Relaxed crystal structures

CrNb4S4 (I4/m), relaxed in r2SCAN:
{"group": "I4/m", "cell": {"a": 9.539, "c": 3.282}, "sites": [["Cr", "2a", 0, 0, 0], ["Nb", "8h", 0.3011, 0.3793, 0], ["S", "8h", 0.0657, 0.2745, 0]]}

CrTa5S4 (Aem2), relaxed in r2SCAN:
{"group": "Aem2", "cell": {"a": 7.391, "b": 17.192, "c": 5.545}, "sites": [["Cr", "4c", -0.0022, 0.25, 0.25], ["Ta", "4c", 0.3409, 0.25, 0.0098], ["Ta", "8d", 0.1045, 0.3888, 0.0041], ["Ta", "8d", 0.7267, 0.3309, -0.0005], ["S", "8d", 0.416, 0.3825, 0.1284], ["S", "8d", 0.1725, 0.4583, 0.6288]]}

Ta5VS4 (Aem2), relaxed in r2SCAN:
{"group": "Aem2", "cell": {"a": 7.432, "b": 17.252, "c": 5.54}, "sites": [["V", "4c", -0.0035, 0.25, 0.25], ["Ta", "4c", 0.3363, 0.25, 0.0168], ["Ta", "8d", 0.1031, 0.3885, 0.0084], ["Ta", "8d", 0.7257, 0.3312, 0.0029], ["S", "8d", 0.4156, 0.3821, 0.1314], ["S", "8d", 0.1721, 0.4582, 0.633]]}

Cr3TiS6 (P-31c), relaxed in r2SCAN:
{"group": "P-31c", "cell": {"a": 6.002, "c": 11.494}, "sites": [["Ti", "2c", "1/3", "2/3", 0.25], ["Cr", "2b", 0, 0, 0], ["Cr", "4f", "1/3", "2/3", 0.9889], ["S", "12i", 0.3273, -0.0136, 0.3837]]}

Cr3Ta9S16 (P-3m1), relaxed in r2SCAN:
{"group": "P-3m1", "cell": {"a": 6.668, "c": 12.644}, "sites": [["Ta", "1a", 0, 0, 0], ["Ta", "2c", 0, 0, 0.2516], ["Ta", "6i", 0.5007, 0.4993, 0.247], ["Cr", "3f", 0.5, 0, 0.5], ["S", "6i", 0.1666, 0.8334, 0.1245], ["S", "2d", "1/3", "2/3", 0.8752], ["S", "6i", 0.1662, 0.8338, 0.3743], ["S", "2d", "1/3", "2/3", 0.6264]]}

Cr3Nb9S16 (P-3m1), relaxed in r2SCAN:
{"group": "P-3m1", "cell": {"a": 6.714, "c": 12.633}, "sites": [["Nb", "1a", 0, 0, 0], ["Nb", "2c", 0, 0, 0.2534], ["Nb", "6i", 0.5008, 0.4992, 0.249], ["Cr", "3f", 0.5, 0, 0.5], ["S", "6i", 0.1664, 0.8336, 0.1267], ["S", "2d", "1/3", "2/3", 0.8733], ["S", "6i", 0.1665, 0.8335, 0.3766], ["S", "2d", "1/3", "2/3", 0.6238]]}

Cr2Ta2S7 (P3), relaxed in r2SCAN:
{"group": "P3", "cell": {"a": 9.128, "c": 5.793}, "sites": [["Ta", "1a", 0, 0, 0.5], ["Cr", "1a", 0, 0, 0.0001], ["Ta", "3d", 0.4563, 0.1504, 0.0028], ["Cr", "3d", 0.5691, 0.853, 0.0017], ["S", "3d", 0.0432, 0.2345, 0.2442], ["S", "3d", 0.4655, 0.3748, 0.252], ["S", "1b", "1/3", "2/3", 0.2222], ["S", "3d", 0.9495, 0.765, 0.758], ["S", "3d", 0.5185, 0.6182, 0.7682], ["S", "1c", "2/3", "1/3", 0.7234]]}

Cr3Nb9S16 (C2/m), relaxed in r2SCAN:
{"group": "C2/m", "cell": {"a": 11.665, "b": 6.717, "c": 13.225, "beta": 107.48}, "sites": [["Cr", "2a", 0, 0, 0], ["Cr", "4e", 0.25, 0.25, 0], ["Nb", "2c", 0, 0, 0.5], ["Nb", "4i", 0.0891, 0, 0.2481], ["Nb", "4i", 0.4123, 0, 0.7493], ["Nb", "8j", 0.159, 0.2488, 0.7487], ["S", "4i", 0.2054, 0, 0.6264], ["S", "4i", 0.2151, 0, 0.1239], ["S", "4i", 0.2882, 0, 0.8753], ["S", "4i", 0.2974, 0, 0.3714], ["S", "8j", 0.0365, 0.2534, 0.8761], ["S", "8j", 0.0502, 0.2466, 0.3748]]}

Cr4Nb9S16 (C2), relaxed in r2SCAN:
{"group": "C2", "cell": {"a": 11.671, "b": 6.725, "c": 12.728, "beta": 90.03}, "sites": [["Cr", "2a", 0, 0, 0], ["Cr", "2a", 0, 0.4993, 0], ["Cr", "4c", 0.2499, 0.7139, 0.0002], ["Nb", "2b", 0, 0.9821, 0.5], ["Nb", "4c", 0.0002, 0.9821, 0.7499], ["Nb", "4c", 0.003, 0.4821, 0.7472], ["Nb", "4c", 0.2488, 0.2353, 0.7471], ["Nb", "4c", 0.2489, 0.7266, 0.7471], ["S", "4c", 0.0831, 0.2323, 0.374], ["S", "4c", 0.0833, 0.7321, 0.3738], ["S", "4c", 0.0836, 0.235, 0.1264], ["S", "4c", 0.0837, 0.733, 0.1264], ["S", "4c", 0.1667, 0.4792, 0.8748], ["S", "4c", 0.1667, 0.4808, 0.6245], ["S", "4c", 0.1674, 0.9788, 0.8735], ["S", "4c", 0.1666, 0.9808, 0.6261]]}

Cr3Nb9S16 (C2/m), relaxed in r2SCAN:
{"group": "C2/m", "cell": {"a": 11.614, "b": 6.704, "c": 12.617, "beta": 89.73}, "sites": [["Nb", "2a", 0, 0, 0], ["Cr", "2b", 0, 0.5, 0], ["Cr", "4f", 0.25, 0.25, 0.5], ["Nb", "4i", -0.0069, 0, 0.2546], ["Nb", "4i", 0.4936, 0, 0.2524], ["Nb", "8j", 0.243, 0.252, 0.2502], ["S", "4i", 0.1617, 0, 0.1291], ["S", "4i", 0.661, 0, 0.1263], ["S", "8j", 0.4091, 0.253, 0.126], ["S", "4i", 0.1595, 0, 0.3788], ["S", "4i", 0.6578, 0, 0.3779], ["S", "8j", 0.4096, 0.249, 0.3763]]}

Cr3Nb9S16 (P21), relaxed in r2SCAN:
{"group": "P2_1", "cell": {"a": 6.704, "b": 12.63, "c": 11.613, "beta": 90.05}, "sites": [["Nb", "2a", 0.8742, 0, 0.8749], ["Cr", "2a", 0.3757, 0.0003, 0.8741], ["Cr", "2a", 0.8743, -0.0001, 0.3752], ["Cr", "2a", 0.3758, -0.0003, 0.3756], ["Nb", "2a", 0.8763, 0.253, 0.867], ["Nb", "2a", 0.3749, 0.251, 0.8674], ["Nb", "2a", 0.8755, 0.2509, 0.3689], ["Nb", "2a", 0.3782, 0.2514, 0.3687], ["Nb", "2a", 0.1278, 0.2476, 0.1191], ["Nb", "2a", 0.6241, 0.2495, 0.1195], ["Nb", "2a", 0.1257, 0.2479, 0.6169], ["Nb", "2a", 0.6267, 0.2477, 0.6165], ["S", "2a", 0.8745, 0.1283, 0.0362], ["S", "2a", 0.3766, 0.1252, 0.0351], ["S", "2a", 0.8761, 0.1243, 0.535], ["S", "2a", 0.3762, 0.1248, 0.5346], ["S", "2a", 0.1274, 0.1224, 0.2851], ["S", "2a", 0.6263, 0.1234, 0.2835], ["S", "2a", 0.1231, 0.1247, 0.7832], ["S", "2a", 0.6282, 0.1249, 0.783], ["S", "2a", 0.878, 0.3755, 0.0346], ["S", "2a", 0.3727, 0.3755, 0.0329], ["S", "2a", 0.8759, 0.3759, 0.5339], ["S", "2a", 0.3767, 0.3764, 0.534], ["S", "2a", 0.1264, 0.3722, 0.2874], ["S", "2a", 0.6266, 0.3748, 0.2862], ["S", "2a", 0.1267, 0.3748, 0.7838], ["S", "2a", 0.6247, 0.3744, 0.7836]]}

Cr3Nb9S16 (P-6), relaxed in r2SCAN:
{"group": "P-6", "cell": {"a": 9.51, "c": 6.896}, "sites": [["Cr", "3j", 0.4806, 0.1247, 0], ["Nb", "3k", 0.4966, 0.1241, 0.5], ["Nb", "6l", 0.5145, 0.8775, 0.2658], ["S", "1c", "1/3", "2/3", 0], ["S", "1d", "1/3", "2/3", 0.5], ["S", "2i", "2/3", "1/3", 0.2333], ["S", "3j", 0.3662, 0.3091, 0], ["S", "3k", 0.3398, 0.2839, 0.5], ["S", "6l", 0.6524, 0.6964, 0.2468]]}
